Relaxed surfaces of La6Rh3Pt (P21/m)

Miller indices refer to the conventional cell with roughly a = 12.1 Å, b = 4.2 Å, c = 12.4 Å, beta = 110.8°. A slab's termination, or an adsorbate's site, needn't be the most stable one. Unless it was free, the lattice is the bulk crystal's, which may come from another functional.

A (10-2) slab (24 La, 4 Pt and 12 Rh atoms), relaxed in RPBE with the first 16 atoms held:
40
Lattice="4.2096 0 0 0 22.9536 0 0 0 27.502" pbc="T T F"
La 1.052 20.975 11.911
La 3.157 5.361 12.033
La 3.157 9.324 11.978
La 3.157 1.368 12.139
Rh 1.052 7.454 12.125
La 3.157 17.326 12.279
La 1.052 13.416 12.359
Pt 1.052 3.205 13.39
Pt 3.157 21.862 14.113
La 3.157 11.651 15.143
La 1.052 7.741 15.223
La 1.052 0.746 15.363
Rh 3.157 17.613 15.377
La 1.052 15.743 15.525
La 1.052 19.706 15.469
La 3.157 4.091 15.591
La 3.157 22.145 8.812
Pt 3.157 9.267 9.01
La 1.052 11.257 9.013
La 1.052 18.329 9.034
La 1.052 3.157 9.195
Rh 3.157 4.951 9.238
La 1.052 7.141 9.2
La 3.157 14.703 9.419
Rh 1.052 0.436 10.218
Rh 3.157 19.651 10.291
Rh 3.157 12.18 10.829
Rh 1.052 15.956 10.809
Rh 3.157 9.111 16.693
Rh 1.052 12.886 16.673
Rh 1.052 5.416 17.211
Rh 3.157 1.677 17.284
La 1.052 10.364 18.083
La 3.157 17.925 18.302
Rh 1.052 20.115 18.264
La 3.157 21.91 18.307
La 3.157 6.738 18.468
La 3.157 13.81 18.489
Pt 1.052 15.799 18.492
La 1.052 2.922 18.69

A (10-2) slab (24 La, 4 Pt and 12 Rh atoms), relaxed in RPBE with the first 20 atoms held:
40
Lattice="4.2096 0 0 0 22.9536 0 0 0 27.502" pbc="T T F"
La 3.157 22.145 7.562
Pt 3.157 9.267 7.76
La 1.052 11.257 7.763
La 1.052 18.329 7.784
La 1.052 3.157 7.945
Rh 3.157 4.951 7.988
La 1.052 7.141 7.95
La 3.157 14.703 8.169
Rh 1.052 0.436 8.968
Rh 3.157 19.651 9.041
Rh 3.157 12.18 9.579
Rh 1.052 15.956 9.559
La 3.157 9.324 10.728
La 1.052 20.975 10.661
La 3.157 5.361 10.783
La 3.157 1.368 10.889
Rh 1.052 7.454 10.875
La 3.157 17.326 11.029
La 1.052 13.416 11.109
Pt 1.052 3.205 12.14
Pt 3.157 21.866 12.842
La 1.052 7.687 13.916
Rh 3.157 17.644 14.026
La 1.052 0.712 14.127
La 3.157 11.761 14.157
La 1.052 19.74 14.178
La 3.157 4.014 14.311
La 1.052 15.695 14.436
Rh 3.157 9.086 15.437
Rh 1.052 12.9 15.761
Rh 1.052 5.373 15.91
Rh 3.157 1.644 16.044
La 1.052 10.266 16.931
La 3.157 17.943 16.998
Rh 1.052 20.119 16.987
La 3.157 21.905 17.1
La 3.157 6.697 17.165
La 1.052 2.913 17.435
Pt 1.052 15.822 17.359
La 3.157 13.818 17.539

A (10-2) slab with H added as an adsorbate (1 H, 48 La, 8 Pt and 24 Rh atoms), relaxed in RPBE with the first 40 atoms held:
81
Lattice="8.4192 0 0 0 22.9536 0 0 0 27.502" pbc="T T F"
La 3.157 22.145 7.562
La 7.367 22.145 7.562
Pt 3.157 9.267 7.76
Pt 7.367 9.267 7.76
La 1.052 11.257 7.763
La 5.262 11.257 7.763
La 1.052 18.329 7.784
La 5.262 18.329 7.784
La 1.052 3.157 7.945
La 5.262 3.157 7.945
Rh 3.157 4.951 7.988
Rh 7.367 4.951 7.988
La 1.052 7.141 7.95
La 5.262 7.141 7.95
La 3.157 14.703 8.169
La 7.367 14.703 8.169
Rh 1.052 0.436 8.968
Rh 5.262 0.436 8.968
Rh 3.157 19.651 9.041
Rh 7.367 19.651 9.041
Rh 3.157 12.18 9.579
Rh 7.367 12.18 9.579
Rh 1.052 15.956 9.559
Rh 5.262 15.956 9.559
La 3.157 9.324 10.728
La 7.367 9.324 10.728
La 1.052 20.975 10.661
La 5.262 20.975 10.661
La 3.157 5.361 10.783
La 7.367 5.361 10.783
La 3.157 1.368 10.889
La 7.367 1.368 10.889
Rh 1.052 7.454 10.875
Rh 5.262 7.454 10.875
La 3.157 17.326 11.029
La 7.367 17.326 11.029
La 1.052 13.416 11.109
La 5.262 13.416 11.109
Pt 1.052 3.205 12.14
Pt 5.262 3.205 12.14
Pt 3.157 21.863 12.848
Pt 7.367 21.865 12.843
La 1.02 7.702 13.93
La 5.294 7.702 13.93
Rh 3.157 17.651 14.022
Rh 7.367 17.656 14.025
La 1.051 0.708 14.13
La 5.264 0.708 14.13
La 3.157 11.735 14.054
La 7.367 11.703 14.142
La 1.049 19.745 14.197
La 5.265 19.745 14.197
La 3.157 4.013 14.307
La 7.367 4.013 14.309
La 1.05 15.715 14.409
La 5.264 15.715 14.409
Rh 3.157 9.092 15.397
Rh 7.367 9.083 15.493
Rh 1.067 12.899 15.656
Rh 5.247 12.899 15.656
Rh 1.048 5.375 15.901
Rh 5.267 5.375 15.901
Rh 3.157 1.646 16.048
Rh 7.367 1.645 16.051
La 1.174 10.34 16.981
La 5.141 10.34 16.981
La 3.157 17.924 17.002
La 7.367 17.918 17.002
Rh 1.049 20.108 17.003
Rh 5.266 20.108 17.003
La 3.157 6.695 17.131
La 3.157 21.9 17.099
La 7.367 21.9 17.106
La 7.367 6.73 17.173
Pt 1.066 15.795 17.329
Pt 5.248 15.795 17.329
La 1.052 2.925 17.434
La 5.263 2.925 17.434
La 7.367 13.822 17.419
La 3.157 13.686 17.519
H 3.157 11.347 18.349

A (10-2) slab with H added as an adsorbate (1 H, 48 La, 8 Pt and 24 Rh atoms), relaxed in RPBE with the first 40 atoms held:
81
Lattice="8.4192 0 0 0 22.9536 0 0 0 27.502" pbc="T T F"
La 3.157 22.145 7.562
La 7.367 22.145 7.562
Pt 3.157 9.267 7.76
Pt 7.367 9.267 7.76
La 1.052 11.257 7.763
La 5.262 11.257 7.763
La 1.052 18.329 7.784
La 5.262 18.329 7.784
La 1.052 3.157 7.945
La 5.262 3.157 7.945
Rh 3.157 4.951 7.988
Rh 7.367 4.951 7.988
La 1.052 7.141 7.95
La 5.262 7.141 7.95
La 3.157 14.703 8.169
La 7.367 14.703 8.169
Rh 1.052 0.436 8.968
Rh 5.262 0.436 8.968
Rh 3.157 19.651 9.041
Rh 7.367 19.651 9.041
Rh 3.157 12.18 9.579
Rh 7.367 12.18 9.579
Rh 1.052 15.956 9.559
Rh 5.262 15.956 9.559
La 3.157 9.324 10.728
La 7.367 9.324 10.728
La 1.052 20.975 10.661
La 5.262 20.975 10.661
La 3.157 5.361 10.783
La 7.367 5.361 10.783
La 3.157 1.368 10.889
La 7.367 1.368 10.889
Rh 1.052 7.454 10.875
Rh 5.262 7.454 10.875
La 3.157 17.326 11.029
La 7.367 17.326 11.029
La 1.052 13.416 11.109
La 5.262 13.416 11.109
Pt 1.052 3.205 12.14
Pt 5.262 3.205 12.14
Pt 3.17 21.844 12.802
Pt 7.354 21.844 12.802
La 1.052 7.682 13.919
La 5.262 7.678 13.912
Rh 3.154 17.639 14.04
Rh 7.37 17.639 14.04
La 5.262 0.686 14.149
La 1.052 19.667 14.071
La 1.052 0.579 14.195
La 3.155 11.757 14.158
La 7.369 11.757 14.158
La 5.262 19.747 14.21
La 3.142 3.978 14.3
La 7.382 3.978 14.3
La 1.052 15.668 14.433
La 5.262 15.711 14.463
Rh 3.159 9.08 15.441
Rh 7.365 9.08 15.441
Rh 5.262 12.904 15.743
Rh 1.052 12.885 15.765
Rh 1.052 5.364 15.902
Rh 5.262 5.358 15.885
Rh 3.161 1.633 16.062
Rh 7.363 1.633 16.062
La 1.052 10.262 16.936
La 5.262 10.265 16.927
La 3.105 17.983 17.04
La 7.419 17.983 17.04
Rh 5.262 20.093 16.993
Rh 1.052 20.259 17.029
La 3.163 6.684 17.152
La 7.361 6.684 17.152
La 3.154 21.913 17.207
La 7.37 21.913 17.207
Pt 1.052 15.801 17.341
La 1.052 2.911 17.436
La 5.262 2.911 17.433
Pt 5.262 15.871 17.377
La 3.176 13.827 17.533
La 7.348 13.827 17.533
H 1.052 19.267 18.407

A (10-2) slab with O added as an adsorbate (48 La, 1 O, 8 Pt and 24 Rh atoms), relaxed in RPBE with the first 40 atoms held:
81
Lattice="8.4192 0 0 0 22.9536 0 0 0 27.502" pbc="T T F"
La 3.157 22.145 7.562
La 7.367 22.145 7.562
Pt 3.157 9.267 7.76
Pt 7.367 9.267 7.76
La 1.052 11.257 7.763
La 5.262 11.257 7.763
La 1.052 18.329 7.784
La 5.262 18.329 7.784
La 1.052 3.157 7.945
La 5.262 3.157 7.945
Rh 3.157 4.951 7.988
Rh 7.367 4.951 7.988
La 1.052 7.141 7.95
La 5.262 7.141 7.95
La 3.157 14.703 8.169
La 7.367 14.703 8.169
Rh 1.052 0.436 8.968
Rh 5.262 0.436 8.968
Rh 3.157 19.651 9.041
Rh 7.367 19.651 9.041
Rh 3.157 12.18 9.579
Rh 7.367 12.18 9.579
Rh 1.052 15.956 9.559
Rh 5.262 15.956 9.559
La 3.157 9.324 10.728
La 7.367 9.324 10.728
La 1.052 20.975 10.661
La 5.262 20.975 10.661
La 3.157 5.361 10.783
La 7.367 5.361 10.783
La 3.157 1.368 10.889
La 7.367 1.368 10.889
Rh 1.052 7.454 10.875
Rh 5.262 7.454 10.875
La 3.157 17.326 11.029
La 7.367 17.326 11.029
La 1.052 13.416 11.109
La 5.262 13.416 11.109
Pt 1.052 3.205 12.14
Pt 5.262 3.205 12.14
Pt 3.157 21.852 12.822
Pt 7.366 21.866 12.886
La 1.034 7.716 13.912
La 5.28 7.716 13.912
Rh 3.157 17.637 14.03
Rh 7.367 17.635 14.031
La 1.097 0.725 14.155
La 5.218 0.725 14.154
La 7.367 4.005 14.228
La 7.366 11.678 14.205
La 3.157 11.765 14.185
La 1.054 19.743 14.184
La 5.261 19.743 14.184
La 3.157 3.978 14.326
La 1.051 15.696 14.442
La 5.263 15.696 14.442
Rh 3.157 9.116 15.427
Rh 7.367 9.074 15.542
Rh 1.079 5.421 15.776
Rh 5.235 5.421 15.776
Rh 1.044 12.89 15.78
Rh 5.27 12.891 15.779
Rh 7.367 1.597 15.951
Rh 3.157 1.6 16.056
La 1.046 10.25 16.974
La 5.268 10.25 16.974
La 3.157 17.955 16.995
La 7.367 17.952 16.999
Rh 1.057 20.136 16.977
Rh 5.258 20.135 16.977
La 7.367 21.897 17.03
La 3.157 6.724 17.095
La 3.157 21.986 17.094
La 7.367 6.364 17.376
Pt 1.055 15.83 17.359
Pt 5.259 15.831 17.359
La 3.157 13.814 17.547
La 7.366 13.83 17.549
La 0.816 3.089 17.56
La 5.498 3.089 17.56
O 7.366 4.207 18.368

A (10-2) slab with O added as an adsorbate (48 La, 1 O, 8 Pt and 24 Rh atoms), relaxed in RPBE with the first 40 atoms held:
81
Lattice="8.4192 0 0 0 22.9536 0 0 0 27.502" pbc="T T F"
La 3.157 22.145 7.562
La 7.367 22.145 7.562
Pt 3.157 9.267 7.76
Pt 7.367 9.267 7.76
La 1.052 11.257 7.763
La 5.262 11.257 7.763
La 1.052 18.329 7.784
La 5.262 18.329 7.784
La 1.052 3.157 7.945
La 5.262 3.157 7.945
Rh 3.157 4.951 7.988
Rh 7.367 4.951 7.988
La 1.052 7.141 7.95
La 5.262 7.141 7.95
La 3.157 14.703 8.169
La 7.367 14.703 8.169
Rh 1.052 0.436 8.968
Rh 5.262 0.436 8.968
Rh 3.157 19.651 9.041
Rh 7.367 19.651 9.041
Rh 3.157 12.18 9.579
Rh 7.367 12.18 9.579
Rh 1.052 15.956 9.559
Rh 5.262 15.956 9.559
La 3.157 9.324 10.728
La 7.367 9.324 10.728
La 1.052 20.975 10.661
La 5.262 20.975 10.661
La 3.157 5.361 10.783
La 7.367 5.361 10.783
La 3.157 1.368 10.889
La 7.367 1.368 10.889
Rh 1.052 7.454 10.875
Rh 5.262 7.454 10.875
La 3.157 17.326 11.029
La 7.367 17.326 11.029
La 1.052 13.416 11.109
La 5.262 13.416 11.109
Pt 1.052 3.205 12.14
Pt 5.262 3.205 12.14
Pt 3.153 21.87 12.845
Pt 7.371 21.87 12.845
La 1.052 7.687 13.925
La 5.262 7.689 13.93
La 3.26 11.695 14.046
La 7.264 11.695 14.046
Rh 3.192 17.677 14.019
Rh 7.332 17.677 14.019
La 1.052 0.713 14.124
La 5.262 0.708 14.139
La 1.052 19.741 14.218
La 5.262 19.779 14.186
La 3.161 4.012 14.314
La 7.363 4.012 14.314
La 5.262 15.651 14.406
La 1.052 15.828 14.402
Rh 1.052 12.991 14.974
Rh 3.17 9.078 15.447
Rh 7.354 9.078 15.447
Rh 5.262 12.857 15.816
Rh 1.052 5.374 15.909
Rh 5.262 5.372 15.914
Rh 3.155 1.644 16.055
Rh 7.369 1.644 16.055
La 5.262 10.273 16.919
La 1.052 10.473 16.945
La 3.254 17.929 17
La 7.27 17.929 17
Rh 1.052 20.082 17.018
Rh 5.262 20.123 17.005
La 3.13 21.901 17.113
La 7.395 21.901 17.113
La 3.15 6.719 17.163
La 7.374 6.719 17.163
Pt 5.262 15.649 17.255
La 1.052 2.923 17.439
La 5.262 2.928 17.44
Pt 1.052 15.99 17.374
La 2.868 13.708 17.48
La 7.656 13.708 17.48
O 1.052 12.405 18.24

A (10-2) slab (48 La, 8 Pt and 24 Rh atoms), relaxed in RPBE with the first 40 atoms held:
80
Lattice="8.4192 0 0 0 22.9536 0 0 0 27.502" pbc="T T F"
La 3.157 22.145 7.562
La 7.367 22.145 7.562
Pt 3.157 9.267 7.76
Pt 7.367 9.267 7.76
La 1.052 11.257 7.763
La 5.262 11.257 7.763
La 1.052 18.329 7.784
La 5.262 18.329 7.784
La 1.052 3.157 7.945
La 5.262 3.157 7.945
Rh 3.157 4.951 7.988
Rh 7.367 4.951 7.988
La 1.052 7.141 7.95
La 5.262 7.141 7.95
La 3.157 14.703 8.169
La 7.367 14.703 8.169
Rh 1.052 0.436 8.968
Rh 5.262 0.436 8.968
Rh 3.157 19.651 9.041
Rh 7.367 19.651 9.041
Rh 3.157 12.18 9.579
Rh 7.367 12.18 9.579
Rh 1.052 15.956 9.559
Rh 5.262 15.956 9.559
La 3.157 9.324 10.728
La 7.367 9.324 10.728
La 1.052 20.975 10.661
La 5.262 20.975 10.661
La 3.157 5.361 10.783
La 7.367 5.361 10.783
La 3.157 1.368 10.889
La 7.367 1.368 10.889
Rh 1.052 7.454 10.875
Rh 5.262 7.454 10.875
La 3.157 17.326 11.029
La 7.367 17.326 11.029
La 1.052 13.416 11.109
La 5.262 13.416 11.109
Pt 1.052 3.205 12.14
Pt 5.262 3.205 12.14
Pt 3.157 21.864 12.838
Pt 7.366 21.852 12.847
La 1.053 7.687 13.924
La 5.26 7.687 13.924
Rh 3.157 17.642 14.03
Rh 7.367 17.639 14.031
La 1.051 0.697 14.131
La 5.264 0.697 14.131
La 7.366 11.749 14.165
La 3.157 11.75 14.165
La 1.051 19.734 14.192
La 5.263 19.734 14.193
La 3.157 4.006 14.31
La 7.367 4.009 14.307
La 1.051 15.696 14.435
La 5.263 15.696 14.435
Rh 3.157 9.082 15.452
Rh 7.367 9.078 15.455
Rh 1.051 12.893 15.757
Rh 5.263 12.893 15.757
Rh 1.054 5.369 15.908
Rh 5.26 5.369 15.908
Rh 7.367 1.639 16.047
Rh 3.157 1.635 16.054
La 1.052 10.268 16.945
La 5.262 10.268 16.944
La 3.157 17.931 17
La 7.367 17.937 17.004
Rh 1.054 20.115 17.001
Rh 5.261 20.115 17
La 3.157 21.897 17.11
La 7.367 21.907 17.108
La 3.157 6.691 17.17
La 7.367 6.692 17.168
La 1.051 2.912 17.436
La 5.262 2.912 17.436
Pt 1.052 15.814 17.357
Pt 5.262 15.814 17.357
La 3.157 13.812 17.544
La 7.366 13.815 17.546

A (10-2) slab with CO added as an adsorbate (1 C, 48 La, 1 O, 8 Pt and 24 Rh atoms), relaxed in RPBE with the first 40 atoms held:
82
Lattice="8.4192 0 0 0 22.9536 0 0 0 27.502" pbc="T T F"
La 3.157 22.145 7.562
La 7.367 22.145 7.562
Pt 3.157 9.267 7.76
Pt 7.367 9.267 7.76
La 1.052 11.257 7.763
La 5.262 11.257 7.763
La 1.052 18.329 7.784
La 5.262 18.329 7.784
La 1.052 3.157 7.945
La 5.262 3.157 7.945
Rh 3.157 4.951 7.988
Rh 7.367 4.951 7.988
La 1.052 7.141 7.95
La 5.262 7.141 7.95
La 3.157 14.703 8.169
La 7.367 14.703 8.169
Rh 1.052 0.436 8.968
Rh 5.262 0.436 8.968
Rh 3.157 19.651 9.041
Rh 7.367 19.651 9.041
Rh 3.157 12.18 9.579
Rh 7.367 12.18 9.579
Rh 1.052 15.956 9.559
Rh 5.262 15.956 9.559
La 3.157 9.324 10.728
La 7.367 9.324 10.728
La 1.052 20.975 10.661
La 5.262 20.975 10.661
La 3.157 5.361 10.783
La 7.367 5.361 10.783
La 3.157 1.368 10.889
La 7.367 1.368 10.889
Rh 1.052 7.454 10.875
Rh 5.262 7.454 10.875
La 3.157 17.326 11.029
La 7.367 17.326 11.029
La 1.052 13.416 11.109
La 5.262 13.416 11.109
Pt 1.052 3.205 12.14
Pt 5.262 3.205 12.14
Pt 3.159 21.854 12.829
Pt 7.365 21.854 12.829
La 1.052 7.691 13.919
La 5.262 7.69 13.916
La 1.052 0.657 14.147
La 5.262 0.698 14.141
Rh 3.148 17.674 14.051
Rh 7.376 17.674 14.051
La 1.052 19.695 14.141
La 3.158 11.766 14.153
La 7.366 11.766 14.153
La 5.262 19.764 14.185
La 3.152 4 14.304
La 7.373 4 14.304
La 5.262 15.724 14.438
La 1.052 15.695 14.45
Rh 3.159 9.092 15.442
Rh 7.365 9.092 15.442
Rh 1.052 12.894 15.75
Rh 5.262 12.917 15.734
Rh 1.052 5.375 15.905
Rh 5.262 5.373 15.899
Rh 3.158 1.646 16.061
Rh 7.366 1.646 16.061
La 1.052 10.274 16.933
La 5.262 10.279 16.928
La 3.151 17.979 17.033
La 7.373 17.979 17.033
Rh 5.262 20.164 16.994
La 3.16 6.699 17.158
La 7.365 6.699 17.158
La 3.194 21.958 17.206
La 7.33 21.958 17.206
La 1.052 2.928 17.439
La 5.262 2.931 17.443
Pt 1.052 15.84 17.366
Pt 5.262 15.862 17.357
La 3.165 13.843 17.523
La 7.359 13.843 17.523
Rh 1.052 20.129 17.454
C 1.052 20.037 19.331
O 1.052 19.952 20.504

A (10-2) slab with CO added as an adsorbate (1 C, 48 La, 1 O, 8 Pt and 24 Rh atoms), relaxed in RPBE with the first 40 atoms held:
82
Lattice="8.4192 0 0 0 22.9536 0 0 0 27.502" pbc="T T F"
La 3.157 22.145 7.562
La 7.367 22.145 7.562
Pt 3.157 9.267 7.76
Pt 7.367 9.267 7.76
La 1.052 11.257 7.763
La 5.262 11.257 7.763
La 1.052 18.329 7.784
La 5.262 18.329 7.784
La 1.052 3.157 7.945
La 5.262 3.157 7.945
Rh 3.157 4.951 7.988
Rh 7.367 4.951 7.988
La 1.052 7.141 7.95
La 5.262 7.141 7.95
La 3.157 14.703 8.169
La 7.367 14.703 8.169
Rh 1.052 0.436 8.968
Rh 5.262 0.436 8.968
Rh 3.157 19.651 9.041
Rh 7.367 19.651 9.041
Rh 3.157 12.18 9.579
Rh 7.367 12.18 9.579
Rh 1.052 15.956 9.559
Rh 5.262 15.956 9.559
La 3.157 9.324 10.728
La 7.367 9.324 10.728
La 1.052 20.975 10.661
La 5.262 20.975 10.661
La 3.157 5.361 10.783
La 7.367 5.361 10.783
La 3.157 1.368 10.889
La 7.367 1.368 10.889
Rh 1.052 7.454 10.875
Rh 5.262 7.454 10.875
La 3.157 17.326 11.029
La 7.367 17.326 11.029
La 1.052 13.416 11.109
La 5.262 13.416 11.109
Pt 1.052 3.205 12.14
Pt 5.262 3.205 12.14
Pt 3.157 21.864 12.872
Pt 7.367 21.874 12.861
La 1.067 7.641 13.852
La 5.247 7.641 13.852
La 3.157 11.715 13.983
La 7.367 11.739 14.013
Rh 7.367 17.64 14.042
Rh 3.157 17.663 14.012
La 1.051 0.74 14.122
La 5.263 0.74 14.122
La 1.04 19.736 14.208
La 5.275 19.736 14.208
La 3.157 4.049 14.362
La 7.367 4.058 14.362
La 1.076 15.695 14.391
La 5.239 15.695 14.391
Rh 7.367 9.001 15.197
Rh 3.157 9.126 15.203
Rh 1.05 12.925 15.545
Rh 5.265 12.925 15.545
Rh 1.082 5.406 15.975
Rh 5.232 5.406 15.975
Rh 3.157 1.65 16.056
Rh 7.367 1.658 16.055
La 1.013 10.258 16.868
La 5.301 10.258 16.868
La 7.367 17.828 16.998
La 3.157 17.865 16.996
Rh 1.04 20.07 17.008
Rh 5.275 20.07 17.008
La 3.157 21.861 17.048
La 7.367 6.68 17.115
La 7.367 21.877 17.064
Pt 1.128 15.683 17.297
Pt 5.187 15.683 17.297
La 1.057 2.955 17.438
La 5.257 2.955 17.438
La 3.157 7.124 17.37
La 7.367 13.811 17.367
La 3.157 13.367 17.547
C 3.157 9.486 17.932
O 3.157 10.849 18.152
